Relaxed structures: amorphous As31Ge27Te42

A learned potential made each cell by melting and quenching, and DFT then relaxed it at 0 K.

A cell of the glass, with its volume free (As30Ge26Te41), relaxed in r2SCAN+rVV10:
97
Lattice="14.3226 0 0 0 14.3226 0 0 0 14.3226" pbc="T T T"
Ge 5.099 6.725 0.056
Ge 0.999 0.188 0.425
Te 10.528 6.218 0.574
As 12.141 12.842 0.683
Te 2.726 7.501 0.803
As 5.037 10.184 0.786
Ge 1.222 3.672 0.998
Te 8.881 8.844 0.971
Ge 1.183 10.296 1.428
Ge 8.318 5.084 1.576
Ge 9.195 0.492 1.871
As 3.2 2.269 1.87
Te 7.214 11.041 2.017
As 6.613 6.851 2.053
Te 6.733 1.342 2.171
Te 10.759 2.524 2.209
Te 3.439 11.533 2.379
Ge 11.554 7.089 2.826
As 14.02 7.28 2.864
Te 1.774 0.306 2.971
Te 14.09 4.61 3.152
Te 5.297 4.85 3.329
As 10.124 9.064 3.322
Te 13.719 10.932 3.412
Ge 8.671 3.583 3.612
Te 9.882 12.947 3.576
Te 3.243 8.467 3.966
As 5.835 0.115 4.323
Te 13.397 1.035 4.267
As 1.939 4.257 4.672
Te 10.58 5.446 4.705
As 8.993 7.579 5.007
Ge 7.891 13.312 5.207
Ge 2.294 6.546 5.5
Ge 0.575 10.147 5.573
As 6.99 11.029 5.741
Te 5.848 6.136 5.803
Te 14.057 7.509 5.799
As 3.025 10.273 5.871
Te 6.167 2.132 5.954
Te 11.29 1.72 6.297
Te 2.657 0.031 6.411
Ge 0.473 1.428 6.462
As 0.774 3.831 6.836
Te 10.552 8.791 6.759
As 8.728 0.289 7.183
As 3.787 5.999 7.419
As 5.418 11.925 7.352
Ge 8.399 10.031 7.503
Te 13.987 11.677 7.455
Te 10.586 12.766 7.548
Ge 4.407 1.43 7.912
Ge 3.035 3.648 7.866
As 2.808 9.065 8.033
As 13.093 0.685 8.075
Te 6.846 8.094 8.349
Te 9.79 5.208 8.454
Te 14.048 6.99 8.786
Ge 5.023 9.901 8.782
Ge 10.561 2.734 8.877
Te 7.087 13.192 9.03
Ge 1.567 10.92 9.092
As 9.093 11.52 9.333
As 7.113 2.418 9.597
Te 13.019 2.651 9.834
As 12.888 9.096 9.8
As 3.014 12.794 9.839
As 6.533 4.779 10.065
Te 2.364 3.922 10.505
Te 1.003 14.206 10.719
As 9.213 1.796 10.775
Ge 8.841 5.325 10.862
As 0.562 9.895 11.099
Ge 5.304 10.027 11.282
Te 5.467 1.373 11.427
Ge 1.371 6.388 11.497
As 11.644 12.436 11.484
Te 9.348 7.808 11.643
Ge 4.829 3.892 11.66
Ge 12.004 7.801 11.733
Te 5.168 7.442 11.815
Ge 14.052 12.128 11.804
Te 13.178 5.532 12.147
Te 3.471 11.683 12.213
As 9.801 3.563 12.323
Te 7.485 10.93 12.309
As 11.565 0.038 13.078
As 10.952 11.165 13.557
Ge 2.121 5.339 13.736
Te 8.991 14.067 13.682
Te 7.62 3.552 13.858
Te 12.683 9.202 13.882
Te 13.812 2.203 14.047
As 4.397 4.376 14.023
Te 3.462 0.752 14.059
Ge 6.033 12.339 14.126
As 0.083 12.288 14.268

A cell of the glass, with its volume free (As32Ge28Te43), relaxed in r2SCAN+rVV10:
103
Lattice="14.7686 0 0 0 14.7686 0 0 0 14.7686" pbc="T T T"
Te 2.953 0.433 0.127
Ge 0.688 1.776 0.489
As 13.361 8.39 0.698
As 6.577 0.198 0.909
Te 4.944 5.611 0.895
Te 10.976 1.36 1.016
As 2.61 8.304 1.124
Ge 13.352 10.796 1.128
Te 6.355 9.561 1.379
As 10.103 9.941 1.637
Te 0.839 11.976 1.594
Ge 7.261 4.622 1.72
As 9.217 6.143 1.723
Ge 9.072 12.282 1.79
As 1.191 6.525 2.014
As 5.407 13.186 2.082
As 4.686 2.275 2.365
Ge 8.425 8.354 2.553
As 11.258 13.115 2.601
As 8.085 1.207 2.723
Ge 4.542 7.67 2.707
Te 14.676 1.081 2.883
Ge 1.831 9.881 2.864
Ge 12.297 2.18 3.061
As 2.558 3.394 3.184
As 11.903 10.791 3.178
Te 12.447 4.794 3.3
As 7.199 12.294 3.479
As 6.699 3.101 3.606
As 2.861 5.767 3.598
As 9.907 5.18 3.918
Te 4.33 0.285 4.087
Te 0.065 8.37 4.203
Te 3.599 11.133 4.415
As 7.789 14.387 4.625
Ge 10.216 13.877 4.696
As 8.352 8.619 4.973
Te 14.255 12.776 4.962
As 10.473 7.335 5.073
Te 6.482 6.779 5.167
Te 11.459 1.28 5.394
Ge 3.084 2.385 5.381
Ge 1.609 11.613 6.022
Te 0.65 1.724 6.146
Ge 2.334 6.099 6.053
Te 10.375 11.805 6.432
Ge 0.73 9.419 6.526
Te 14.618 5.672 6.684
Te 7.957 3.213 6.837
Te 4.045 4.362 6.9
Ge 12.988 11.821 7.006
Ge 7.768 5.712 7.226
Te 6.201 12.294 7.226
As 10.208 6.312 7.311
Te 2.857 8.237 7.475
As 13.605 9.691 7.991
Te 9.352 0.364 8.093
Te 11.979 3.083 8.267
Te 2.102 12.597 8.414
Te 4.718 1.235 8.501
Ge 6.756 14.462 8.534
Te 10.148 8.567 8.624
Te 1.28 2.208 8.738
Ge 0.287 4.63 9.038
As 6.288 6.427 9.136
Ge 4.605 11.088 9.109
Ge 10.23 12.717 9.124
Te 12.997 13.444 9.119
Ge 9.409 2.918 9.226
As 12.763 4.964 9.887
Ge 0.024 11.291 9.857
Ge 8.14 7.775 10.139
Te 6.225 4.15 10.435
Te 7.459 10.301 10.515
Ge 3.034 0.05 10.586
Te 1.983 5.426 10.879
As 4.766 12.977 11.017
Te 7.164 13.957 11.058
As 14.666 1.536 11.463
Te 12.772 8.543 11.468
Te 3.469 9.144 11.613
Ge 13.019 3.376 11.722
Te 9.474 6.398 11.921
Te 10.695 2.254 12.116
Te 1.403 12.902 12.175
Ge 1.612 3.22 12.292
Ge 5.762 10.066 12.486
Ge 7.277 5.176 12.587
Te 3.933 1.838 12.687
As 11.044 10.074 12.725
Te 0.08 8.583 13.332
As 5.496 6.744 13.357
As 2.665 11.025 13.412
As 4.893 12.219 13.358
Te 13.687 0.664 13.757
Te 12.361 12.039 13.789
As 7.124 8.528 13.868
Te 13.459 4.743 14.008
Te 7.735 3.206 14.277
Ge 10.603 3.654 14.441
Te 8.403 13.519 14.417
As 1.174 4.111 14.572
As 11.046 8.459 14.584

A cell of the glass, with its volume free (As30Ge26Te41), relaxed in r2SCAN+rVV10:
97
Lattice="14.3838 0 0 0 14.3838 0 0 0 14.3838" pbc="T T T"
As 7.215 3.259 0.045
As 4.115 10.329 0.149
As 3.676 14.125 0.125
Ge 7.048 7.061 0.307
Ge 10.447 7.196 0.786
Te 1.906 7.067 0.858
As 10.823 2.598 0.973
As 5.231 4.547 1.065
Te 12.59 8.925 1.114
Ge 12.671 4.258 1.308
As 0.715 3.599 1.509
As 3.64 12.234 1.679
Te 5.652 8.952 1.818
Te 0.81 1.02 1.875
Ge 7.438 10.94 1.985
Te 5.063 2.235 2.245
Te 8.971 3.983 2.225
Te 11.864 12.891 2.177
Ge 11.345 0.982 2.815
Te 5.9 12.86 2.879
Te 8.927 7.965 3.036
As 11.749 5.685 3.141
As 13.552 7.459 3.092
As 1.091 4.818 3.727
As 9.044 10.49 3.79
Te 9.235 0.322 4.17
Te 1.935 10.444 4.208
Ge 0.91 1.211 4.469
Ge 4.343 3.105 4.545
Ge 13.218 4.468 4.744
Te 12.753 1.82 5.021
Te 5.591 5.378 5.013
Ge 3.663 8.033 5.032
Te 12.498 8.878 5.039
Te 9.128 2.858 5.298
As 2.017 3.237 5.285
As 7.214 10.088 5.463
As 3.214 12.327 5.536
Te 5.267 1.035 5.763
Te 9.351 6.481 6.002
Ge 0.489 9.16 6.091
Ge 1.397 13.887 6.212
Te 1.563 6.824 6.301
Te 13.647 12.461 6.518
Te 7.25 12.442 6.634
Ge 8.631 8.772 7.047
Te 12.659 5.159 7.198
Te 4.505 9.048 7.416
Ge 6.084 4.636 7.493
Te 10.729 10.392 7.6
Ge 2.923 11.067 7.618
Ge 9.407 1.967 7.726
As 5.217 2.343 8.016
As 0.462 10.641 8.068
Ge 8.317 5.511 8.205
As 13.203 2.812 8.27
Ge 9.305 12.557 8.313
As 10.927 0.151 8.524
As 1.26 3.176 8.464
Te 1.93 0.618 8.576
Te 7.283 0.915 8.834
Te 4.207 5.56 9.018
As 9.897 3.922 9.237
Te 7.926 7.827 9.397
Te 4.326 12.396 9.367
Te 12.857 7.849 10.047
Ge 10.871 9.651 10.263
As 12.982 3.812 10.561
Te 8.163 11.897 10.583
Te 12.502 11.995 10.6
Ge 10.282 0.953 10.816
Ge 6.154 5.087 10.811
As 8.482 2.787 10.937
Te 1.937 9.46 10.932
As 1.044 3.43 10.983
Te 1.507 6.025 11.053
Te 4.674 0.872 11.214
Ge 3.337 11.544 11.66
Te 12.583 1.566 11.858
Ge 13.8 9.592 11.909
Ge 9.61 13.388 12.135
As 5.429 3.128 12.368
Te 5.329 7.12 12.443
As 5.617 11.103 12.739
As 2.022 13.4 12.758
Te 9.012 4.552 12.95
As 11.335 11.823 12.987
Ge 5.629 13.583 13.126
Ge 3.049 5.951 13.159
Te 12.542 5.506 13.384
Te 8.886 8.652 13.393
Ge 14.186 7.607 13.613
As 3.557 3.646 13.831
Te 8.017 14.334 14.024
As 8.395 11.158 14.169
As 12.874 13.379 14.19
Te 0.605 11.794 14.296

A cell of the glass, with its volume free (As32Ge28Te43), relaxed in r2SCAN+rVV10:
103
Lattice="14.6826 0 0 0 14.6826 0 0 0 14.6826" pbc="T T T"
Te 13.657 2.408 0.28
Ge 11.628 4.09 0.306
Te 6.245 0.363 0.651
As 1.579 6.045 0.941
As 7.476 6.031 0.894
Ge 7.736 8.486 0.856
As 1.323 3.612 1.056
Te 2.17 0.317 1.316
Ge 13.925 6.694 1.362
As 6.575 2.861 1.531
Te 13.882 9.267 1.668
Te 3.958 8.024 1.805
Te 10.193 8.593 1.795
As 4.281 3.89 1.905
As 9.001 12.669 1.852
Te 9.87 0.461 2.04
As 3.86 13.081 2.116
Ge 5.512 5.999 2.389
Te 6.076 9.738 2.392
Te 13.101 13.154 2.413
As 10.817 4.31 2.641
Ge 9.275 6.24 2.558
As 2.275 11.261 2.77
Ge 12.239 0.946 3.346
Ge 12.811 5.571 3.299
Te 7.426 2.454 3.96
As 9.647 11.458 3.961
Ge 0.543 12.502 3.974
Te 14.349 3.684 4.226
As 4.173 14.408 4.207
Te 3.344 3.63 4.315
Ge 13.853 8.949 4.261
Te 1.321 7.501 4.508
Ge 11.857 12.417 4.65
As 5.961 6.428 4.797
Te 1.671 0.029 4.893
As 12.052 7.276 4.955
Te 3.399 10.458 5
Te 8.168 13.406 4.979
Te 8.557 6.47 5.085
Ge 5.732 4.037 5.192
As 13.832 11.104 5.56
As 11.446 14.649 5.701
Ge 4.554 12.608 5.926
Te 7.328 9.691 6.251
Te 10.68 3.11 6.539
Ge 13.204 3.756 6.533
As 13.711 14.503 6.669
As 6.836 12.178 6.9
As 12.997 6.256 6.981
Ge 0.67 7.116 6.979
Te 5.927 1.019 7.182
As 5.477 3.586 7.568
Te 11.052 10.121 7.582
As 5.184 8.958 7.713
As 0.875 9.527 7.746
As 14.468 1.963 7.757
Te 1.99 5.074 7.874
As 5.528 6.554 8.136
Te 3.213 12.817 8.197
As 7.759 3.928 8.42
As 10.152 13.474 8.361
Ge 11.021 6.889 8.577
Ge 12.582 14.008 8.811
Ge 13.348 9.813 8.885
Ge 10.934 2.383 9.05
As 7.743 6.339 9.138
Ge 4.522 0.154 9.211
As 13.128 1.543 9.799
Te 2.134 8.381 9.782
Te 6.223 10.004 9.848
Te 9.158 0.708 9.917
Ge 3.678 6.022 9.887
Te 9.961 11.264 9.854
Te 2.847 1.942 9.996
Te 13.974 12.123 10.175
Te 11.33 4.676 10.355
Te 12.769 7.841 10.447
As 7.101 3.145 10.702
Ge 4.667 3.753 10.812
Ge 4.005 9.634 11.148
As 7.271 5.517 11.45
Te 5.963 14.4 11.366
Te 1.064 4.666 11.788
Te 3.123 11.774 12.169
As 9.607 5.466 12.251
Ge 12.968 12.013 12.746
Te 4.238 7.611 12.86
Te 0.177 8.849 13.028
Te 7.755 9.022 12.979
Te 7.637 11.732 13.126
Ge 1.719 6.756 13.227
Te 11.43 14.047 13.231
As 2.346 0.647 13.318
Ge 4.792 1.118 13.271
As 4.79 3.596 13.286
Te 11.397 10.027 13.377
Ge 2.35 3.152 13.524
Te 9.626 3.19 13.514
Te 12.445 6.317 13.954
Ge 2.073 10.398 14.211
Ge 10.044 12.068 14.294
Te 0.303 12.516 14.261

A cell of the glass, with its volume free (As30Ge26Te41), relaxed in r2SCAN+rVV10:
97
Lattice="14.2502 0 0 0 14.2502 0 0 0 14.2502" pbc="T T T"
Te 0.561 13.497 0.062
Ge 7.079 13.715 0.056
Te 10.899 2.607 0.444
Te 3.462 6.536 0.528
Te 8.377 7.915 0.519
As 0.95 7.44 0.57
Te 4.251 10.659 0.941
Ge 0.5 1.529 1.281
Te 7.33 1.649 1.525
As 8.086 12.096 1.587
Ge 5.214 8.273 1.839
Te 11.058 6.566 1.914
As 3.377 13.657 1.912
Te 6.346 5.214 2.225
Ge 12.582 1.962 2.351
Te 13.73 10.639 2.422
As 13.297 5.319 2.474
Te 2.75 1.921 2.57
As 1.224 8.702 2.753
As 6.07 11.284 2.754
As 3.835 5.404 3.018
Te 11.256 14.045 3.072
As 5.379 13.575 3.425
Ge 8.929 1.006 3.459
Te 9.739 9.939 3.642
Ge 14.086 7.018 4.03
As 4.042 7.62 4.092
As 12.78 3.606 4.152
As 2.448 11.449 4.181
Te 9.435 3.453 4.336
As 10.239 7.418 4.29
Ge 6.911 4.305 4.628
Ge 12.216 10.287 4.566
As 0.971 13.437 4.61
As 6.409 7.767 4.731
Ge 0.91 3.092 4.99
Te 4.926 2.799 5.252
Te 8.238 13.525 5.319
As 4.327 12.557 5.427
As 12.363 8.016 5.491
Te 1.406 5.668 5.647
As 2.837 0.169 5.994
As 5.751 9.643 6.135
Te 1.451 9.868 6.118
Ge 10.918 14.212 6.181
As 7.317 6.111 6.334
Ge 12.131 11.975 6.427
Te 8.439 9.905 6.68
Ge 0.335 12.206 6.688
Ge 6.486 0.969 6.76
Te 13.654 1.655 7.077
Te 8.447 2.745 7.366
Te 5.12 5.855 7.838
As 2.213 13.095 8.033
Te 11.221 10.25 8.151
Ge 5.463 8.507 8.301
As 12.177 3.298 8.614
Ge 1.187 0.868 8.838
Te 6.562 12.896 8.803
As 1.808 4.696 8.978
Te 10.415 14.201 9.002
Te 14.125 8.072 9.175
As 3.013 2.495 9.296
Te 7.888 9.039 9.318
Te 10.273 5.869 9.407
As 7.353 2.748 9.739
Te 3.718 9.751 9.816
As 13.98 3.992 10.174
Ge 5.394 4.295 10.226
Te 13.845 11.924 10.308
Ge 12.775 6.159 10.398
Ge 11.064 11.905 10.383
As 6.119 0.626 10.475
Ge 8.241 11.652 10.524
As 11.334 1.993 10.619
As 14.003 0.228 10.706
Ge 9.44 3.657 10.758
Ge 1.872 8.184 10.878
Te 2.624 5.726 11.35
Te 11.326 9.435 11.691
Te 6.622 6.123 11.764
As 2.541 2.555 11.889
Te 3.731 12.834 11.872
Te 8.35 14.248 12.044
Ge 1.707 0.207 12.151
Ge 9.581 7.116 12.315
Te 6.553 10.608 12.315
Ge 12.419 3.639 12.781
Te 12.318 6.439 12.986
Te 8.444 4.445 13.085
Te 11.037 13.145 13.134
Te 4.787 2.348 13.244
Te 1.392 9.459 13.184
As 10.867 10.673 13.948
Te 0.583 3.573 13.954
Ge 4.648 14.049 14.011
Ge 8.442 10.399 14.096

A cell of the glass, with its volume free (As32Ge28Te43), relaxed in r2SCAN+rVV10:
103
Lattice="14.7114 0 0 0 14.7114 0 0 0 14.7114" pbc="T T T"
Te 11.194 12.596 0.12
Ge 10.453 0.386 0.216
As 1.708 11 0.604
Te 7.673 9.737 0.848
As 5.827 13.468 1.155
Ge 5.46 11.055 1.392
Te 4.945 6.448 1.575
Te 12.642 4.852 1.723
As 3.454 14.203 1.721
Te 0.706 8.881 1.899
As 11.68 9.919 1.889
Te 7.923 5.618 2.145
Te 13.822 13.629 2.262
Te 9.888 1.734 2.401
As 9.462 10.966 2.469
Te 2.675 5.19 2.605
Ge 10.58 6.113 2.726
As 2.15 12.292 2.703
Te 0.343 2.161 2.973
Te 5.42 2.274 3.127
As 7.237 13.267 3.219
Ge 12.897 11.495 3.444
Ge 7.671 0.944 3.536
As 11.316 8.297 3.781
Te 4.208 10.959 3.838
As 3.733 0.442 3.972
As 5.264 7.5 3.99
As 9.02 9.16 4.175
As 2.847 7.088 4.518
Ge 14.651 0.118 4.641
As 0.571 4.167 4.595
Ge 5.268 13.288 4.659
Te 10.709 4.497 4.888
Te 0.012 10.476 4.991
Te 11.238 12.692 5.039
As 6.115 5.474 5.218
Ge 13.181 3.732 5.934
Ge 12.732 8.932 5.921
Ge 9.577 10.831 5.859
Te 8.266 1.57 6.027
Te 12.618 1.255 6.203
Ge 3.81 5.537 6.195
As 8.203 12.874 6.232
Te 2.367 3.314 6.344
Te 14.524 7.125 6.582
As 5.756 1.465 6.782
Te 7.403 7.14 6.808
As 10.893 6.261 6.859
As 5.884 12.463 6.921
Te 3.584 8.996 7.129
Ge 6.197 9.778 7.125
Te 2.57 12.339 7.63
As 12.977 5.357 7.832
Te 0.948 14.585 7.886
Te 10.395 9.579 7.974
Ge 8.952 5.375 8.257
As 9.3 13.488 8.348
Te 6.292 3.515 8.398
As 4.063 6.71 8.39
As 5.471 14.41 8.478
Te 13.823 10.701 9.136
Te 1.818 5.664 9.176
Ge 8.969 11.256 9.363
Te 10.39 3 9.644
Te 6.546 10.414 9.782
As 7.521 14.351 9.846
Ge 1.578 11.36 9.857
Ge 7.898 2.127 10.019
Te 11.786 14.674 10.064
Ge 1.843 0.564 10.257
Te 9.438 7.022 10.312
As 4.07 1.578 10.541
Ge 13.323 8.198 10.675
Ge 12.618 12.349 10.841
Ge 1.111 7.553 10.869
Te 2.894 9.506 11.088
Te 5.764 5.103 11.226
Te 0.304 2.387 11.279
Ge 10.344 4.903 11.488
Te 10.455 10.912 11.551
As 1.541 13.182 11.556
Ge 3.209 3.736 11.799
Te 12.917 5.244 12.04
As 5.127 0.027 12.129
Ge 13.271 0.617 12.123
Ge 7.192 3.072 12.253
As 14.09 13.052 12.755
Te 13.665 9.682 12.915
Te 8.792 0.208 12.977
Te 1.712 6.316 13.141
Te 6.397 7.132 13.128
As 4.832 11.566 13.051
As 9.208 3.874 13.44
Ge 8.844 12.199 13.443
As 3.386 13.42 13.367
As 5.886 1.658 13.884
Te 12.465 1.897 14.234
Te 10.394 7.8 14.184
Te 3.738 3.058 14.318
Ge 8.44 6.018 14.32
Ge 12.624 6.417 14.382
Ge 14.671 7.815 14.36
As 3.851 9.948 14.642
